Relaxed structures from a DFT study of interstitial Al in Si (Fd-3m)

They can include metastable forms and reference structures, such as a clean host or a free molecule. Learned potentials proposed many of the starting structures, and made any amorphous part.

A periodic cell (AlSi256, charge +2, net moment 1 μB), relaxed in HSE06:
257
Lattice="-10.8781 10.8781 10.8781 10.8781 -10.8781 10.8781 10.8781 10.8781 -10.8781" pbc="T T T"
Si 10.804 8.085 -8.085
Si 8.142 10.895 -8.142
Si 9.441 6.722 -6.722
Si 10.888 5.414 -5.414
Si 8.133 8.169 -5.414
Si 9.511 4.065 -4.065
Si 14.954 4.078 -4.078
Si 6.785 6.792 -4.065
Si 12.233 6.797 -4.068
Si 4.077 9.517 -4.079
Si 9.516 9.514 -4.068
Si 6.798 12.235 -4.078
Si 5.447 2.728 -2.728
Si 10.88 2.713 -2.713
Si 16.312 2.719 -2.719
Si 2.721 5.443 -2.722
Si 8.159 5.439 -2.715
Si 13.599 5.437 -2.715
Si 5.432 8.161 -2.713
Si 10.878 8.158 -2.71
Si 2.718 10.877 -2.72
Si 8.156 10.88 -2.715
Si 5.438 13.593 -2.719
Si 4.088 1.368 -1.368
Si 9.52 1.356 -1.356
Si 14.952 1.361 -1.361
Si 6.799 4.08 -1.356
Si 12.236 4.079 -1.358
Si 4.075 6.801 -1.356
Si 9.516 6.797 -1.355
Si 1.359 9.518 -1.36
Si 6.798 9.517 -1.358
Si 4.08 12.233 -1.361
Si 1.364 14.946 -1.361
Si 5.455 0.017 -0.017
Si 10.881 -0.001 0.001
Si 16.308 0 0
Si 2.736 2.736 -0.017
Si 8.163 2.722 -0.002
Si 13.596 2.72 0.001
Si 0 5.448 0
Si 5.441 5.443 -0.002
Si 10.879 5.439 0.001
Si 2.719 8.161 0.001
Si 8.158 8.159 0.001
Si 0 10.875 0.001
Si 5.439 10.877 0.001
Si 2.719 13.588 0
Al 1.359 -1.36 1.36
Si 4.125 -1.36 1.36
Si 9.524 -1.36 1.36
Si 14.951 -1.36 1.36
Si 20.35 -1.36 1.36
Si 1.359 1.406 1.36
Si 6.81 1.361 1.365
Si 12.237 1.36 1.36
Si 17.665 1.362 1.355
Si 4.081 4.091 1.364
Si 9.52 4.08 1.361
Si 14.955 4.08 1.358
Si 1.359 6.805 1.36
Si 6.799 6.801 1.361
Si 12.238 6.798 1.36
Si -1.361 9.518 1.36
Si 4.079 9.518 1.36
Si 9.518 9.518 1.36
Si 1.359 12.232 1.36
Si 6.799 12.236 1.358
Si -1.362 14.946 1.364
Si 4.081 14.946 1.355
Si 1.359 17.631 1.36
Si 5.455 -2.737 2.737
Si 10.881 -2.719 2.719
Si 16.308 -2.72 2.72
Si 8.168 0 2.72
Si 13.595 -0.001 2.719
Si -0.017 2.736 2.737
Si 5.463 2.744 2.709
Si 10.879 2.72 2.719
Si 16.312 2.722 2.722
Si -2.722 5.443 2.722
Si 2.719 5.448 2.72
Si 8.164 5.445 2.717
Si 13.597 5.439 2.718
Si 0 8.161 2.719
Si 5.439 8.16 2.719
Si 10.878 8.159 2.717
Si -2.72 10.877 2.719
Si 2.719 10.875 2.719
Si 8.158 10.877 2.718
Si 0 13.588 2.72
Si 5.441 13.593 2.722
Si 2.736 16.301 2.737
Si 2.792 0.073 2.793
Si 4.088 -4.088 4.088
Si 9.52 -4.076 4.076
Si 14.952 -4.081 4.081
Si 1.359 -1.36 4.125
Si 6.81 -1.355 4.081
Si 12.238 -1.36 4.08
Si 17.665 -1.364 4.081
Si -1.369 1.368 4.088
Si 9.523 1.361 4.081
Si 14.955 1.356 4.076
Si 1.364 4.091 4.081
Si 6.812 4.093 4.086
Si 12.239 4.079 4.077
Si -1.357 6.801 4.076
Si 4.08 6.804 4.081
Si 9.522 6.802 4.078
Si -4.079 9.517 4.077
Si 1.359 9.518 4.08
Si 6.798 9.52 4.077
Si -1.362 12.233 4.081
Si 4.075 12.236 4.076
Si 1.355 14.946 4.081
Si 4.156 1.437 4.156
Si 5.447 -5.447 5.447
Si 10.88 -5.433 5.433
Si 16.313 -5.439 5.439
Si 8.163 -2.722 5.441
Si 13.596 -2.719 5.44
Si 10.879 -0.001 5.44
Si 16.312 0.002 5.441
Si -2.728 2.728 5.447
Si 8.163 2.719 5.439
Si 13.595 2.713 5.433
Si -0.002 5.443 5.441
Si 5.438 5.443 5.439
Si 10.876 5.437 5.435
Si -2.714 8.161 5.433
Si 2.718 8.16 5.44
Si 8.156 8.156 5.435
Si 0 10.877 5.44
Si 5.432 10.876 5.433
Si -2.72 13.593 5.439
Si 2.721 13.593 5.441
Si 2.736 -2.737 5.456
Si -0.017 0.017 5.456
Si 5.464 -0.01 5.464
Si 2.709 2.744 5.464
Si 9.511 -6.785 6.785
Si 14.954 -6.798 6.798
Si 6.799 -4.076 6.8
Si 12.236 -4.077 6.798
Si 4.081 -1.355 6.81
Si 9.52 -1.358 6.799
Si 1.364 1.361 6.81
Si 6.812 1.366 6.813
Si 12.239 1.358 6.799
Si -1.357 4.08 6.8
Si 4.086 4.093 6.813
Si 9.521 4.078 6.798
Si 14.964 4.065 6.785
Si -4.066 6.792 6.785
Si 1.361 6.801 6.799
Si 6.798 6.802 6.798
Si 12.242 6.797 6.787
Si -1.358 9.517 6.798
Si 4.077 9.52 6.798
Si 9.516 9.523 6.787
Si -4.079 12.235 6.798
Si 1.358 12.236 6.799
Si 6.785 12.245 6.785
Si 10.888 -8.134 8.134
Si 13.587 5.414 8.134
Si 10.861 8.142 8.142
Si -5.415 8.169 8.134
Si -8.142 10.895 8.142
Si 8.133 10.868 8.134
Si 8.159 -5.435 8.159
Si 5.441 -2.722 8.163
Si 10.879 -2.718 8.158
Si 2.719 0 8.168
Si 8.165 -0.003 8.165
Si -0.002 2.722 8.163
Si 5.438 2.719 8.163
Si 10.876 2.715 8.157
Si -2.716 5.439 8.159
Si 2.717 5.445 8.165
Si 8.15 5.431 8.151
Si 0.001 8.159 8.158
Si 5.434 8.156 8.156
Si -2.716 10.88 8.156
Si 2.718 10.877 8.158
Si 9.441 -9.442 9.441
Si -6.722 6.722 9.442
Si 6.785 -6.785 9.512
Si 12.233 -6.787 9.517
Si 4.075 -4.076 9.52
Si 9.517 -4.074 9.517
Si 1.359 -1.36 9.524
Si 6.799 -1.358 9.52
Si -1.356 1.356 9.52
Si 4.08 1.361 9.524
Si 9.522 1.358 9.522
Si -4.066 4.065 9.512
Si 1.361 4.08 9.52
Si 6.798 4.078 9.522
Si -1.355 6.797 9.517
Si 4.077 6.802 9.522
Si 9.509 6.79 9.51
Si -4.068 9.514 9.517
Si 1.359 9.518 9.518
Si 6.787 9.523 9.517
Si 10.804 -10.805 10.805
Si -8.086 8.085 10.805
Si 8.133 -8.134 10.888
Si 5.432 -5.433 10.881
Si 2.719 -2.719 10.881
Si 8.158 -2.718 10.879
Si 0 -0.001 10.881
Si 5.439 -0.001 10.879
Si -2.714 2.713 10.881
Si 2.718 2.72 10.879
Si 8.156 2.715 10.876
Si -5.415 5.414 10.888
Si 0.001 5.439 10.879
Si 5.434 5.437 10.876
Si 10.861 5.423 10.861
Si 8.142 8.142 10.861
Si -2.711 8.158 10.878
Si 2.716 8.159 10.879
Si 9.516 -6.787 12.233
Si 6.798 -4.077 12.236
Si 4.079 -1.36 12.238
Si 1.359 1.36 12.238
Si 6.798 1.358 12.24
Si -1.358 4.079 12.236
Si 4.077 4.079 12.24
Si -4.068 6.797 12.233
Si 1.359 6.798 12.238
Si 6.787 6.797 12.243
Si 5.439 -2.719 13.597
Si 2.719 -0.001 13.595
Si 0 2.72 13.597
Si 5.432 2.713 13.595
Si -2.715 5.437 13.6
Si 2.718 5.439 13.597
Si 8.133 5.414 13.588
Si 6.798 -6.798 14.954
Si 4.08 -4.081 14.952
Si 1.359 -1.36 14.952
Si -1.362 1.361 14.952
Si 4.075 1.356 14.956
Si -4.079 4.078 14.954
Si 1.358 4.08 14.955
Si 6.785 4.065 14.964
Si 5.438 -5.439 16.313
Si 2.719 -2.72 16.308
Si 0 0 16.308
Si 5.441 0.002 16.313
Si -2.719 2.719 16.313
Si 2.721 2.722 16.313
Si 4.081 -1.364 17.666
Si 1.355 1.362 17.666
Si 1.359 -1.36 20.351

A periodic cell (AlSi256, charge +1), relaxed in HSE06:
257
Lattice="-10.8781 10.8781 10.8781 10.8781 -10.8781 10.8781 10.8781 10.8781 -10.8781" pbc="T T T"
Si 10.802 8.083 -8.083
Si 9.44 6.721 -6.721
Si 10.882 5.413 -5.413
Si 8.132 8.163 -5.412
Si 5.436 10.878 -5.437
Si 9.513 4.064 -4.064
Si 14.954 4.08 -4.08
Si 6.783 6.793 -4.064
Si 12.233 6.795 -4.071
Si 4.077 9.517 -4.078
Si 9.514 9.514 -4.071
Si 6.799 12.234 -4.08
Si 5.442 2.722 -2.722
Si 10.878 2.711 -2.711
Si 16.312 2.721 -2.721
Si 8.157 5.438 -2.715
Si 13.597 5.437 -2.716
Si 5.43 8.159 -2.711
Si 10.877 8.158 -2.714
Si 2.718 10.877 -2.72
Si 8.156 10.878 -2.716
Si 5.44 13.593 -2.721
Si 4.082 1.363 -1.363
Si 9.518 1.355 -1.354
Si 14.953 1.362 -1.361
Si 6.798 4.078 -1.356
Si 12.236 4.078 -1.358
Si 4.073 6.799 -1.354
Si 9.516 6.797 -1.356
Si 1.359 9.518 -1.359
Si 6.797 9.517 -1.358
Si 4.08 12.234 -1.361
Si 1.364 14.949 -1.363
Si 5.456 0.01 -0.01
Si 10.879 -0.002 0.002
Si 16.311 0.001 -0.001
Si 2.73 2.737 -0.011
Si 8.161 2.722 0
Si 13.596 2.72 0.001
Si -0.001 5.445 -0.001
Si 5.441 5.442 0
Si 10.878 5.439 0.001
Si 2.717 8.16 0.002
Si 8.158 8.159 0.001
Si 0.001 10.877 0.002
Si 5.438 10.877 0.001
Si 2.72 13.592 -0.001
Al 1.359 -1.36 1.36
Si 4.12 -1.36 1.36
Si 9.521 -1.36 1.36
Si 14.954 -1.36 1.36
Si 20.355 -1.36 1.359
Si 1.36 1.4 1.36
Si 6.807 1.363 1.365
Si 12.237 1.359 1.36
Si 17.668 1.363 1.355
Si 4.083 4.088 1.365
Si 9.52 4.081 1.361
Si 14.955 4.081 1.358
Si 1.359 6.801 1.36
Si 6.8 6.801 1.361
Si 12.237 6.799 1.36
Si -1.36 9.518 1.36
Si 4.078 9.518 1.36
Si 9.518 9.518 1.36
Si 1.359 12.235 1.36
Si 6.8 12.235 1.358
Si -1.364 14.949 1.364
Si 4.082 14.949 1.355
Si 1.359 17.636 1.36
Si 5.456 -2.73 2.73
Si 10.879 -2.718 2.718
Si 16.311 -2.72 2.72
Si 8.164 0.001 2.72
Si 13.596 -0.002 2.718
Si 19.019 0.011 2.73
Si -0.011 2.737 2.73
Si 5.465 2.746 2.715
Si 10.879 2.719 2.719
Si 16.313 2.722 2.719
Si 2.72 5.445 2.721
Si 8.167 5.448 2.719
Si 13.596 5.439 2.718
Si 0.001 8.16 2.718
Si 5.438 8.16 2.719
Si 10.879 8.16 2.718
Si -2.72 10.877 2.719
Si 2.717 10.877 2.718
Si 8.158 10.877 2.718
Si -0.001 13.592 2.72
Si 5.441 13.594 2.719
Si 2.73 16.3 2.73
Si 2.795 0.075 2.795
Si 4.082 -4.083 4.083
Si 9.518 -4.074 4.074
Si 14.953 -4.081 4.081
Si 1.36 -1.36 4.12
Si 6.807 -1.355 4.083
Si 12.237 -1.36 4.079
Si 17.668 -1.365 4.083
Si -1.363 1.363 4.083
Si 9.522 1.361 4.081
Si 14.957 1.354 4.074
Si 1.364 4.088 4.083
Si 6.814 4.095 4.085
Si 12.239 4.078 4.077
Si -1.355 6.798 4.074
Si 4.08 6.803 4.081
Si 9.523 6.804 4.079
Si -4.078 9.517 4.077
Si 1.359 9.518 4.079
Si 6.797 9.52 4.077
Si -1.362 12.234 4.081
Si 4.073 12.238 4.074
Si 1.355 14.949 4.083
Si 4.156 1.437 4.157
Si 5.442 -5.442 5.442
Si 10.878 -5.43 5.43
Si 16.312 -5.44 5.44
Si 8.161 -2.719 5.442
Si 13.596 -2.719 5.439
Si 10.879 -0.001 5.439
Si -2.723 2.722 5.442
Si 8.163 2.721 5.44
Si 13.597 2.71 5.43
Si 0 5.442 5.441
Si 5.44 5.444 5.44
Si 10.878 5.436 5.436
Si -2.711 8.159 5.43
Si 2.718 8.16 5.439
Si 8.156 8.159 5.436
Si -5.437 10.878 5.436
Si 0 10.877 5.439
Si 5.43 10.878 5.43
Si -2.721 13.593 5.44
Si 2.719 13.594 5.441
Si 2.73 -2.73 5.456
Si -0.011 0.011 5.456
Si 5.465 -0.004 5.466
Si 2.715 2.746 5.466
Si 9.512 -6.783 6.783
Si 14.954 -6.8 6.8
Si 6.798 -4.076 6.798
Si 12.236 -4.077 6.798
Si 4.083 -1.355 6.808
Si 9.52 -1.358 6.8
Si 1.364 1.364 6.808
Si 6.814 1.365 6.815
Si 12.239 1.357 6.797
Si -1.357 4.079 6.798
Si 4.084 4.095 6.815
Si 9.521 4.08 6.8
Si 14.962 4.063 6.783
Si -4.064 6.793 6.783
Si 1.361 6.801 6.8
Si 6.799 6.802 6.8
Si 12.242 6.795 6.79
Si -1.358 9.517 6.797
Si 4.076 9.52 6.797
Si 9.514 9.523 6.79
Si -4.081 12.234 6.8
Si 1.358 12.236 6.8
Si 6.782 12.243 6.783
Si 10.882 -8.132 8.132
Si 13.593 5.412 8.132
Si 10.867 8.148 8.141
Si -5.413 8.162 8.132
Si 8.131 10.874 8.132
Si 8.157 -5.435 8.158
Si 13.597 -5.436 8.156
Si 5.441 -2.719 8.162
Si 10.879 -2.719 8.159
Si 2.72 0.001 8.165
Si 8.167 -0.001 8.168
Si 0 2.722 8.162
Si 5.44 2.721 8.163
Si 10.878 2.716 8.156
Si -2.715 5.438 8.157
Si 2.719 5.448 8.168
Si 8.155 5.436 8.156
Si 0.001 8.16 8.159
Si 5.435 8.159 8.156
Si -2.717 10.878 8.156
Si 2.718 10.877 8.159
Si 9.44 -9.441 9.441
Si -6.722 6.721 9.441
Si 6.783 -6.783 9.513
Si 12.233 -6.79 9.515
Si 4.073 -4.074 9.518
Si 9.516 -4.076 9.517
Si 1.359 -1.36 9.521
Si 6.8 -1.358 9.521
Si -1.355 1.354 9.518
Si 4.08 1.361 9.522
Si 9.523 1.36 9.524
Si -4.064 4.063 9.513
Si 1.361 4.081 9.521
Si 6.799 4.08 9.522
Si -1.356 6.797 9.517
Si 4.079 6.804 9.524
Si 9.515 6.795 9.515
Si -4.071 9.513 9.515
Si 1.359 9.519 9.519
Si 6.79 9.523 9.515
Si 10.802 -10.803 10.802
Si -8.084 8.083 10.803
Si 8.132 -8.132 10.883
Si 5.43 -5.43 10.879
Si 2.717 -2.718 10.879
Si 8.158 -2.719 10.879
Si 0.001 -0.002 10.88
Si 5.439 -0.001 10.879
Si -2.711 2.71 10.879
Si 2.718 2.72 10.879
Si 8.156 2.716 10.878
Si -5.413 5.412 10.882
Si 0.001 5.439 10.879
Si 5.435 5.437 10.878
Si 10.867 5.422 10.868
Si 8.141 8.148 10.867
Si -2.714 8.158 10.877
Si 2.718 8.161 10.88
Si 9.514 -6.79 12.233
Si 6.797 -4.077 12.236
Si 4.078 -1.36 12.238
Si 1.359 1.359 12.238
Si 6.797 1.357 12.24
Si -1.358 4.078 12.237
Si 4.077 4.078 12.24
Si -4.071 6.795 12.233
Si 1.359 6.799 12.238
Si 6.79 6.795 12.243
Si 8.156 -5.436 13.597
Si 5.438 -2.719 13.597
Si 2.717 -0.002 13.596
Si 0.001 2.719 13.597
Si 5.43 2.711 13.597
Si -2.717 5.437 13.598
Si 2.718 5.439 13.597
Si 8.132 5.412 13.593
Si 6.799 -6.8 14.954
Si 4.08 -4.081 14.954
Si 1.359 -1.36 14.955
Si -1.362 1.361 14.954
Si 4.073 1.354 14.958
Si -4.081 4.08 14.954
Si 1.358 4.081 14.955
Si 6.783 4.064 14.963
Si 5.44 -5.441 16.312
Si 2.72 -2.721 16.311
Si -0.001 0.001 16.311
Si -2.721 2.721 16.313
Si 2.719 2.722 16.314
Si 4.082 -1.365 17.668
Si 1.355 1.363 17.668
Si 2.73 0.01 19.02
Si 1.359 -1.36 20.356

A periodic cell (AlSi256, charge +2, net moment 1 μB), relaxed in DD-r2SCAN (8.5% exact exchange):
257
Lattice="-10.8755 10.8755 10.8755 10.8755 -10.8755 10.8755 10.8755 10.8755 -10.8755" pbc="T T T"
Si 10.804 8.085 -8.086
Si 8.139 10.892 -8.14
Si 9.44 6.722 -6.722
Si 10.884 5.413 -5.413
Si 8.131 8.166 -5.413
Si 9.508 4.065 -4.064
Si 14.949 4.077 -4.077
Si 6.783 6.79 -4.065
Si 12.229 6.795 -4.067
Si 9.513 9.511 -4.067
Si 6.795 12.231 -4.077
Si 5.445 2.727 -2.726
Si 10.877 2.712 -2.712
Si 16.308 2.718 -2.718
Si 2.72 5.442 -2.721
Si 8.156 5.438 -2.714
Si 13.595 5.435 -2.714
Si 5.431 8.159 -2.712
Si 10.874 8.156 -2.709
Si 2.717 10.874 -2.719
Si 8.153 10.877 -2.714
Si 5.436 13.59 -2.718
Si 4.086 1.368 -1.368
Si 9.517 1.356 -1.356
Si 14.948 1.36 -1.36
Si 6.797 4.079 -1.356
Si 12.232 4.077 -1.357
Si 4.074 6.798 -1.355
Si 9.513 6.795 -1.354
Si 1.358 9.516 -1.359
Si 6.796 9.514 -1.357
Si 4.079 12.23 -1.361
Si 1.363 14.942 -1.361
Si 5.453 0.016 -0.016
Si 10.877 -0.001 0.001
Si 16.303 0 0
Si 2.734 2.735 -0.016
Si 8.16 2.721 -0.002
Si 13.592 2.719 0.001
Si -0.001 5.446 0
Si 5.439 5.442 -0.002
Si 10.875 5.437 0.002
Si 2.717 8.159 0.001
Si 8.155 8.157 0.002
Si -0.001 10.872 0.001
Si 5.437 10.874 0.001
Si 2.718 13.585 0
Al 1.358 -1.36 1.36
Si 4.122 -1.36 1.36
Si 9.521 -1.36 1.36
Si 14.947 -1.36 1.36
Si 20.345 -1.36 1.36
Si 1.358 1.404 1.36
Si 6.807 1.361 1.365
Si 12.234 1.359 1.36
Si 17.66 1.361 1.355
Si 4.079 4.089 1.365
Si 9.517 4.078 1.362
Si 14.951 4.078 1.358
Si 1.358 6.803 1.36
Si 6.796 6.799 1.362
Si 12.234 6.796 1.36
Si -1.361 9.516 1.36
Si 4.078 9.516 1.36
Si 9.514 9.516 1.36
Si 1.358 12.229 1.36
Si 6.796 12.233 1.358
Si -1.362 14.942 1.365
Si 4.079 14.942 1.355
Si 1.358 17.627 1.36
Si 5.453 -2.736 2.736
Si 10.877 -2.719 2.719
Si 16.303 -2.719 2.719
Si 8.164 0 2.719
Si 13.591 -0.001 2.719
Si -0.018 2.735 2.736
Si 5.461 2.743 2.71
Si 10.875 2.719 2.719
Si 16.308 2.721 2.721
Si -2.722 5.442 2.721
Si 2.718 5.446 2.719
Si 8.162 5.443 2.717
Si 13.592 5.437 2.718
Si -0.001 8.159 2.719
Si 5.437 8.157 2.719
Si 10.875 8.157 2.717
Si -2.72 10.874 2.719
Si 2.717 10.872 2.719
Si 8.155 10.874 2.718
Si -0.001 13.585 2.719
Si 5.439 13.59 2.721
Si 2.734 16.296 2.736
Si 2.788 0.07 2.79
Si 4.086 -4.087 4.087
Si 9.517 -4.075 4.075
Si 14.948 -4.08 4.08
Si 1.358 -1.36 4.124
Si 6.807 -1.355 4.081
Si 12.234 -1.36 4.079
Si 17.66 -1.365 4.08
Si -1.369 1.368 4.087
Si 9.52 1.36 4.08
Si 14.951 1.355 4.075
Si 1.363 4.089 4.081
Si 6.809 4.091 4.085
Si 12.235 4.077 4.077
Si -1.357 6.799 4.075
Si 4.079 6.802 4.08
Si 9.518 6.8 4.077
Si 1.358 9.516 4.079
Si 6.796 9.517 4.077
Si -1.362 12.23 4.08
Si 4.074 12.233 4.075
Si 1.354 14.942 4.081
Si 4.152 1.434 4.153
Si 5.445 -5.446 5.446
Si 10.877 -5.432 5.432
Si 16.308 -5.438 5.438
Si 8.16 -2.721 5.44
Si 13.592 -2.719 5.439
Si 10.876 -0.001 5.439
Si 16.308 0.002 5.44
Si -2.728 2.727 5.446
Si 8.16 2.718 5.438
Si 13.591 2.712 5.432
Si -0.003 5.442 5.44
Si 5.436 5.442 5.438
Si 10.872 5.435 5.434
Si -2.714 8.159 5.432
Si 2.717 8.157 5.439
Si 8.153 8.154 5.434
Si 0 10.874 5.439
Si 5.43 10.873 5.432
Si -2.72 13.59 5.438
Si 2.72 13.59 5.44
Si 2.734 -2.736 5.455
Si -0.018 0.016 5.455
Si 5.461 -0.01 5.462
Si 2.708 2.743 5.462
Si 9.508 -6.784 6.784
Si 14.949 -6.797 6.797
Si 6.797 -4.075 6.798
Si 12.232 -4.077 6.797
Si 4.079 -1.355 6.809
Si 9.517 -1.358 6.798
Si 14.951 -1.362 6.798
Si 1.363 1.361 6.809
Si 6.809 1.366 6.811
Si 12.235 1.357 6.797
Si -1.357 4.079 6.798
Si 4.084 4.091 6.811
Si 9.518 4.077 6.797
Si 14.959 4.064 6.784
Si -4.066 6.79 6.784
Si 1.36 6.799 6.798
Si 6.795 6.8 6.797
Si 12.239 6.795 6.786
Si -1.359 9.514 6.797
Si 4.075 9.517 6.797
Si 9.513 9.52 6.787
Si -4.079 12.231 6.797
Si 1.357 12.233 6.798
Si 6.783 12.241 6.784
Si 10.884 -8.133 8.133
Si 8.147 5.429 8.149
Si 13.584 5.413 8.133
Si 10.858 8.139 8.141
Si -5.415 8.166 8.133
Si -8.141 10.892 8.141
Si 8.131 10.865 8.133
Si 8.156 -5.434 8.158
Si 5.439 -2.721 8.161
Si 10.875 -2.718 8.157
Si 2.718 0 8.166
Si 8.161 -0.003 8.163
Si -0.003 2.721 8.161
Si 5.436 2.718 8.161
Si 10.872 2.714 8.155
Si -2.716 5.438 8.157
Si 2.715 5.443 8.163
Si 0 8.157 8.157
Si 5.432 8.154 8.155
Si -2.716 10.877 8.155
Si 2.717 10.874 8.157
Si 9.44 -9.442 9.442
Si -6.724 6.722 9.442
Si 6.783 -6.784 9.51
Si 12.229 -6.786 9.515
Si 4.074 -4.075 9.518
Si 9.513 -4.074 9.515
Si 1.358 -1.36 9.522
Si 6.796 -1.358 9.518
Si -1.357 1.356 9.518
Si 4.079 1.36 9.521
Si 9.518 1.357 9.52
Si -4.066 4.065 9.51
Si 1.36 4.078 9.518
Si 6.795 4.077 9.52
Si -1.356 6.795 9.515
Si 4.075 6.8 9.52
Si 9.506 6.788 9.508
Si -4.068 9.511 9.515
Si 1.358 9.516 9.516
Si 6.785 9.52 9.515
Si 10.804 -10.805 10.805
Si -8.087 8.085 10.805
Si 8.131 -8.133 10.886
Si 5.431 -5.432 10.878
Si 2.717 -2.719 10.879
Si 8.155 -2.718 10.877
Si -0.001 -0.001 10.879
Si 5.437 -0.001 10.877
Si -2.714 2.712 10.878
Si 2.717 2.719 10.877
Si 8.153 2.714 10.874
Si -5.415 5.413 10.886
Si 0 5.437 10.877
Si 5.432 5.435 10.874
Si 10.858 5.421 10.859
Si 8.139 8.139 10.859
Si -2.711 8.156 10.876
Si 2.715 8.157 10.877
Si 9.513 -6.786 12.231
Si 6.796 -4.077 12.234
Si 4.078 -1.36 12.235
Si 1.358 1.359 12.235
Si 6.796 1.357 12.237
Si -1.359 4.077 12.234
Si 4.075 4.077 12.237
Si -4.068 6.795 12.231
Si 1.358 6.796 12.235
Si 6.785 6.795 12.24
Si 5.437 -2.719 13.594
Si 2.717 -0.001 13.592
Si 0 2.719 13.594
Si 5.431 2.712 13.592
Si -2.716 5.435 13.597
Si 2.717 5.437 13.594
Si 8.131 5.413 13.585
Si 4.079 -4.08 14.949
Si 1.358 -1.36 14.949
Si -1.362 1.36 14.949
Si 6.795 -6.797 14.951
Si 6.796 -1.361 14.952
Si 4.074 1.356 14.953
Si -4.079 4.077 14.951
Si 1.357 4.078 14.952
Si 6.783 4.064 14.961
Si 5.436 -5.438 16.309
Si 2.718 -2.719 16.305
Si -0.001 0 16.305
Si 5.439 0.002 16.309
Si -2.72 2.718 16.309
Si 2.72 2.721 16.309
Si 4.079 -1.365 17.662
Si 1.354 1.361 17.662
Si 1.358 -1.36 20.347
